Relaxed structures from a DFT study of Al on Zn's site at the coherent twin boundary on (111) in ZnTe (F-43m)

They can include metastable forms and reference structures, such as a clean host or a free molecule. Learned potentials proposed many of the starting structures, and made any amorphous part.

A guest at one site (AlTe120Zn119, charge +1), relaxed in r2SCAN:
240
Lattice="12.9704 -7.4884 0 0 14.9769 0 0 0 35.3345" pbc="T T T"
Te 6.483 -3.744 2.627
Te 10.807 -3.744 2.626
Te -0.001 0 2.626
Te 4.323 0 2.626
Te 8.646 0 2.63
Te 2.161 3.745 2.626
Te 6.485 3.745 2.627
Te 10.808 3.743 2.626
Te -0.001 7.488 2.627
Te 4.323 7.489 2.63
Te 8.645 7.489 2.626
Te 2.161 11.232 2.626
Zn 8.645 -4.992 3.499
Zn 2.161 -1.248 3.497
Zn 6.483 -1.248 3.503
Zn 10.808 -1.249 3.502
Zn -0.001 2.497 3.496
Zn 4.323 2.497 3.499
Zn 8.646 2.497 3.503
Zn 2.16 6.24 3.503
Zn 6.485 6.24 3.502
Zn 10.807 6.24 3.496
Zn -0.001 9.984 3.499
Zn 4.322 9.986 3.503
Te 8.643 -4.991 6.154
Te 10.808 -1.25 6.158
Te 2.161 -1.248 6.153
Te 6.482 -1.248 6.158
Te -0.001 2.497 6.153
Te 4.325 2.498 6.154
Te 8.647 2.498 6.158
Te 2.16 6.238 6.158
Te 6.486 6.241 6.158
Te 10.807 6.24 6.153
Te -0.001 9.982 6.154
Te 4.321 9.986 6.158
Zn 10.806 -6.24 7.02
Zn 4.32 -2.495 7.038
Zn 8.645 -2.495 7.033
Zn 2.162 1.249 7.02
Zn 6.486 1.249 7.033
Zn 10.807 1.246 7.033
Zn -0.001 4.99 7.037
Zn 4.324 4.993 7.033
Zn 8.648 4.994 7.037
Zn 2.161 8.735 7.033
Zn 6.483 8.737 7.033
Zn -0.001 12.479 7.02
Te 10.797 -6.234 9.694
Te 4.318 -2.494 9.711
Te 8.64 -2.493 9.701
Te 10.808 1.241 9.701
Te 2.171 1.254 9.694
Te 6.49 1.251 9.701
Te -0.001 4.987 9.711
Te 4.328 4.995 9.701
Te 8.65 4.995 9.711
Te 2.161 8.73 9.701
Te 6.478 8.74 9.701
Te -0.001 12.469 9.694
Zn 2.148 -1.241 10.539
Zn -0.001 2.481 10.538
Zn 10.82 6.248 10.538
Zn 8.632 -4.985 10.577
Zn 10.802 -1.253 10.585
Zn 6.482 -1.241 10.585
Zn 4.336 2.504 10.578
Zn 8.653 2.494 10.585
Zn 2.166 6.235 10.585
Zn 6.486 6.247 10.585
Zn -0.001 9.969 10.578
Zn 4.315 9.982 10.585
Te 8.633 -4.985 13.23
Te 10.809 -1.256 13.236
Te 2.16 -1.247 13.239
Te 6.478 -1.245 13.236
Te -0.001 2.494 13.238
Te 4.337 2.504 13.231
Te 8.653 2.501 13.236
Te 2.161 6.232 13.236
Te 6.492 6.244 13.236
Te 10.81 6.241 13.238
Te 0 9.969 13.231
Te 4.316 9.989 13.236
Zn 6.472 -3.737 14.134
Zn 10.763 -3.734 14.148
Al 0 0 14.124
Zn 4.355 0.034 14.149
Zn 8.647 0 14.13
Zn 10.822 3.7 14.148
Zn 2.206 3.754 14.148
Zn 6.498 3.752 14.134
Zn 0 7.473 14.134
Zn 4.323 7.488 14.13
Zn 8.615 7.522 14.148
Zn 2.148 11.188 14.149
Te 6.487 -3.745 16.773
Te 10.808 -3.734 16.779
Te 0.001 0 16.768
Te 4.334 -0.005 16.779
Te 8.647 0 16.771
Te 6.484 3.743 16.773
Te 10.8 3.738 16.779
Te 2.163 3.755 16.779
Te 0 7.49 16.773
Te 4.324 7.488 16.771
Te 8.638 7.484 16.779
Te 2.171 11.226 16.779
Zn 10.765 -6.215 17.665
Zn 4.334 -2.502 17.675
Zn 8.638 -2.489 17.671
Zn 10.808 1.237 17.671
Zn 2.206 1.273 17.666
Zn 6.497 1.252 17.671
Zn 0 5.003 17.674
Zn 4.333 4.999 17.671
Zn 8.638 4.987 17.674
Zn 2.164 8.724 17.671
Zn 6.475 8.74 17.671
Zn 0.001 12.43 17.665
Te 10.815 -6.244 20.296
Te 4.327 -2.498 20.308
Te 8.649 -2.496 20.306
Te 2.157 1.245 20.297
Te 6.486 1.246 20.306
Te 10.809 1.249 20.306
Te 0.001 4.995 20.308
Te 4.323 4.992 20.306
Te 8.645 4.991 20.307
Te 2.164 8.737 20.306
Te 6.486 8.735 20.306
Te 0.001 12.487 20.296
Zn 8.648 -4.993 21.19
Zn 2.167 -1.251 21.193
Zn 6.488 -1.249 21.197
Zn 10.808 -1.246 21.197
Zn 0.001 2.501 21.193
Zn 4.324 2.496 21.19
Zn 8.647 2.494 21.197
Zn 2.164 6.242 21.197
Zn 6.484 6.24 21.197
Zn 10.805 6.238 21.193
Zn 0.001 9.984 21.19
Zn 4.326 9.982 21.197
Te 8.65 -4.994 23.828
Te 2.162 -1.248 23.829
Te 6.487 -1.249 23.834
Te 10.81 -1.247 23.834
Te 0.001 2.495 23.829
Te 4.322 2.494 23.828
Te 8.647 2.496 23.834
Te 2.162 6.241 23.834
Te 6.485 6.24 23.834
Te 10.81 6.241 23.829
Te 0.001 9.987 23.828
Te 4.325 9.984 23.834
Zn 6.488 -3.746 24.723
Zn 10.81 -3.744 24.723
Zn 0.001 0 24.723
Zn 4.324 -0.001 24.723
Zn 8.648 0 24.726
Zn 2.162 3.744 24.723
Zn 6.484 3.743 24.723
Zn 10.809 3.744 24.723
Zn 0.001 7.491 24.723
Zn 4.324 7.488 24.726
Zn 8.648 7.488 24.723
Zn 2.163 11.232 24.723
Te 6.487 -3.745 27.373
Te 10.809 -3.745 27.373
Te 0 0 27.373
Te 4.324 0 27.374
Te 8.647 0 27.375
Te 2.162 3.744 27.373
Te 6.485 3.743 27.373
Te 10.809 3.744 27.373
Te 0 7.489 27.373
Te 4.324 7.488 27.376
Te 8.648 7.488 27.373
Te 2.162 11.233 27.373
Zn 8.648 -4.993 28.262
Zn 2.162 -1.248 28.261
Zn 6.486 -1.249 28.262
Zn 10.81 -1.248 28.261
Zn 0.001 2.496 28.261
Zn 4.324 2.496 28.262
Zn 8.647 2.496 28.261
Zn 2.162 6.24 28.262
Zn 6.486 6.24 28.261
Zn 10.809 6.24 28.261
Zn 0.001 9.985 28.262
Zn 4.324 9.985 28.262
Te 8.647 -4.992 30.905
Te 2.161 -1.248 30.904
Te 6.485 -1.248 30.904
Te 10.809 -1.248 30.904
Te 0 2.496 30.904
Te 4.324 2.496 30.905
Te 8.647 2.496 30.904
Te 2.162 6.24 30.904
Te 6.485 6.24 30.904
Te 10.809 6.24 30.904
Te 0 9.984 30.905
Te 4.323 9.985 30.904
Zn 10.809 -6.241 31.784
Zn 4.323 -2.496 31.784
Zn 8.647 -2.496 31.784
Zn 2.162 1.248 31.784
Zn 6.485 1.248 31.784
Zn 10.808 1.248 31.784
Zn 0 4.992 31.784
Zn 4.324 4.992 31.784
Zn 8.647 4.992 31.784
Zn 2.162 8.736 31.784
Zn 6.485 8.736 31.784
Zn 0 12.481 31.784
Te 10.808 -6.24 34.432
Te 4.323 -2.496 34.432
Te 8.646 -2.496 34.433
Te 2.161 1.248 34.432
Te 6.485 1.248 34.433
Te 10.808 1.247 34.433
Te 0 4.992 34.432
Te 4.323 4.993 34.433
Te 8.647 4.992 34.432
Te 2.161 8.736 34.433
Te 6.484 8.737 34.433
Te -0.001 12.481 34.432
Zn 6.484 -3.744 35.309
Zn 10.808 -3.744 35.308
Zn -0.001 0 35.308
Zn 4.323 0 35.309
Zn 8.646 0 35.312
Zn 2.162 3.744 35.309
Zn 6.485 3.744 35.309
Zn 10.808 3.744 35.309
Zn 0 7.488 35.309
Zn 4.323 7.489 35.312
Zn 8.646 7.489 35.308
Zn 2.161 11.232 35.309

A guest at one site (AlTe120Zn119, charge +1), relaxed in r2SCAN:
240
Lattice="12.9704 -7.4884 0 0 14.9769 0 0 0 35.3345" pbc="T T T"
Zn 6.498 -3.752 -0.003
Zn 10.822 -3.699 0.011
Zn 4.354 -0.034 0.011
Zn 10.764 3.734 0.011
Zn 2.148 3.789 0.012
Zn 8.616 7.455 0.011
Zn 2.207 11.223 0.011
Te 6.484 -3.743 2.636
Te 10.8 -3.738 2.641
Te 0 0 2.632
Te 4.333 0.005 2.641
Te 8.647 0 2.633
Te 6.487 3.745 2.636
Te 10.808 3.734 2.642
Te 2.171 3.751 2.642
Te 0 7.487 2.636
Te 4.324 7.489 2.633
Te 8.637 7.493 2.641
Te 2.163 11.222 2.641
Zn 8.638 -4.987 3.537
Zn 2.206 -1.273 3.528
Zn 6.496 -1.252 3.533
Zn 10.807 -1.236 3.534
Zn 0 2.547 3.528
Zn 4.333 2.502 3.536
Zn 8.638 2.489 3.533
Zn 6.475 6.236 3.534
Zn 10.764 6.215 3.528
Zn 2.164 6.253 3.533
Zn 0 9.974 3.536
Zn 4.333 9.978 3.533
Te 8.644 -4.99 6.169
Te 2.156 -1.245 6.158
Te 6.485 -1.246 6.168
Te 10.808 -1.249 6.168
Te 0 2.49 6.158
Te 4.326 2.498 6.169
Te 8.648 2.496 6.168
Te 2.163 6.24 6.168
Te 6.485 6.242 6.168
Te 10.814 6.244 6.158
Te 0 9.982 6.169
Te 4.322 9.984 6.168
Zn 10.804 -6.237 7.06
Zn 4.324 -2.496 7.057
Zn 8.646 -2.494 7.065
Zn 6.488 1.249 7.065
Zn 10.808 1.246 7.065
Zn 2.167 1.251 7.06
Zn 0 4.993 7.057
Zn 4.325 4.994 7.065
Zn 8.647 4.993 7.057
Zn 2.163 8.735 7.065
Zn 6.483 8.737 7.065
Zn 0 12.475 7.06
Te 10.809 -6.241 9.706
Te 4.322 -2.495 9.705
Te 8.646 -2.496 9.711
Te 2.161 1.248 9.706
Te 6.486 1.249 9.711
Te 10.809 1.248 9.711
Te 0 4.99 9.705
Te 4.324 4.993 9.711
Te 8.649 4.993 9.705
Te 2.162 8.736 9.711
Te 6.485 8.737 9.711
Te 0 12.481 9.706
Zn 8.647 -4.992 10.6
Zn 2.161 -1.248 10.599
Zn 6.484 -1.248 10.6
Zn 10.809 -1.249 10.6
Zn 0 2.496 10.599
Zn 4.323 2.496 10.6
Zn 8.648 2.498 10.6
Zn 2.161 6.239 10.6
Zn 6.487 6.24 10.6
Zn 10.809 6.241 10.599
Zn 0 9.985 10.6
Zn 4.323 9.986 10.6
Te 8.648 -4.993 13.239
Te 2.162 -1.248 13.238
Te 6.485 -1.249 13.239
Te 10.809 -1.248 13.239
Te 0 2.496 13.238
Te 4.323 2.496 13.239
Te 8.647 2.497 13.239
Te 2.161 6.24 13.239
Te 6.486 6.24 13.239
Te 10.809 6.24 13.238
Te 0 9.985 13.239
Te 4.324 9.985 13.239
Zn 6.486 -3.745 14.122
Zn 10.809 -3.744 14.122
Zn 0 0 14.121
Zn 4.323 0 14.122
Zn 8.647 0 14.121
Zn 2.162 3.744 14.122
Zn 6.485 3.744 14.122
Zn 10.809 3.744 14.122
Zn 0 7.489 14.122
Zn 4.324 7.488 14.121
Zn 8.647 7.488 14.122
Zn 2.162 11.233 14.122
Te 6.486 -3.745 16.767
Te 10.809 -3.744 16.767
Te 0 0 16.766
Te 4.324 0 16.767
Te 8.647 0 16.766
Te 2.162 3.744 16.767
Te 6.485 3.744 16.767
Te 10.809 3.744 16.767
Te 0 7.489 16.767
Te 4.324 7.488 16.766
Te 8.647 7.488 16.767
Te 2.162 11.233 16.767
Zn 10.809 -6.241 17.647
Zn 4.324 -2.496 17.647
Zn 8.647 -2.496 17.647
Zn 2.162 1.248 17.647
Zn 6.485 1.248 17.647
Zn 10.808 1.248 17.647
Zn 0 4.992 17.647
Zn 4.323 4.992 17.647
Zn 8.647 4.992 17.647
Zn 2.162 8.736 17.647
Zn 6.485 8.736 17.647
Zn 0 12.481 17.647
Te 10.809 -6.241 20.295
Te 4.324 -2.496 20.295
Te 8.647 -2.496 20.295
Te 2.162 1.248 20.295
Te 6.486 1.247 20.295
Te 10.809 1.248 20.295
Te 0 4.992 20.295
Te 4.323 4.992 20.295
Te 8.647 4.992 20.295
Te 2.162 8.736 20.295
Te 6.485 8.736 20.295
Te 0 12.481 20.295
Zn 8.647 -4.993 21.171
Zn 2.162 -1.248 21.171
Zn 6.485 -1.249 21.172
Zn 10.809 -1.248 21.172
Zn 0 2.496 21.172
Zn 4.324 2.496 21.171
Zn 8.647 2.496 21.172
Zn 2.162 6.24 21.172
Zn 6.485 6.24 21.172
Zn 10.809 6.24 21.171
Zn 0 9.984 21.171
Zn 4.324 9.985 21.172
Te 8.648 -4.993 23.823
Te 2.163 -1.249 23.823
Te 6.486 -1.249 23.824
Te 10.81 -1.248 23.824
Te 0 2.497 23.824
Te 4.323 2.496 23.823
Te 8.646 2.496 23.824
Te 2.161 6.241 23.824
Te 6.485 6.239 23.824
Te 10.808 6.24 23.824
Te 0 9.985 23.823
Te 4.325 9.985 23.824
Zn 6.487 -3.745 24.704
Zn 10.808 -3.744 24.701
Zn 0 0 24.699
Zn 4.324 0 24.701
Zn 8.647 0 24.702
Zn 2.162 3.744 24.701
Zn 6.484 3.743 24.704
Zn 10.809 3.743 24.701
Zn 0 7.49 24.704
Zn 4.324 7.488 24.702
Zn 8.646 7.488 24.702
Zn 2.162 11.232 24.701
Te 6.49 -3.747 27.371
Te 10.808 -3.742 27.368
Te 0 0 27.366
Te 4.327 0 27.368
Te 8.647 0 27.367
Te 2.163 3.747 27.368
Te 6.481 3.742 27.371
Te 10.807 3.742 27.368
Te 0 7.493 27.371
Te 4.324 7.488 27.367
Te 8.645 7.488 27.368
Te 2.164 11.23 27.368
Zn 8.652 -4.995 28.249
Zn 6.489 -1.25 28.244
Zn 2.164 -1.249 28.231
Zn 10.81 -1.245 28.245
Zn 0 2.498 28.232
Zn 4.32 2.494 28.249
Zn 8.644 2.495 28.244
Zn 2.162 6.244 28.244
Zn 6.483 6.238 28.245
Zn 10.807 6.239 28.231
Zn 0.001 9.989 28.249
Zn 4.327 9.983 28.244
Te 8.652 -4.995 30.91
Te 2.172 -1.254 30.893
Te 6.491 -1.251 30.9
Te 10.809 -1.241 30.9
Te 0 2.508 30.893
Te 4.319 2.493 30.91
Te 8.641 2.493 30.9
Te 2.162 6.247 30.899
Te 6.48 6.237 30.9
Te 10.798 6.234 30.893
Te 0 9.99 30.91
Te 4.329 9.981 30.9
Zn 10.822 -6.248 31.734
Zn 2.149 1.241 31.732
Zn 0 12.495 31.733
Zn 4.338 -2.504 31.772
Zn 8.654 -2.494 31.779
Zn 6.484 1.241 31.78
Zn 10.804 1.253 31.779
Zn 0.001 5.008 31.772
Zn 4.317 4.994 31.779
Zn 8.634 4.984 31.772
Zn 2.167 8.742 31.78
Zn 6.487 8.73 31.78
Te 10.811 -6.241 34.436
Te 4.337 -2.504 34.427
Te 8.653 -2.5 34.433
Te 2.16 1.247 34.435
Te 6.478 1.245 34.433
Te 10.809 1.256 34.433
Te 0 5.008 34.427
Te 4.317 4.988 34.433
Te 8.634 4.985 34.427
Te 2.161 8.745 34.433
Te 6.493 8.733 34.433
Te 0 12.482 34.436
Al 0 0 35.322
Zn 8.647 0.001 35.326
Zn 6.472 3.737 35.331
Zn 0 7.504 35.331
Zn 4.324 7.488 35.326
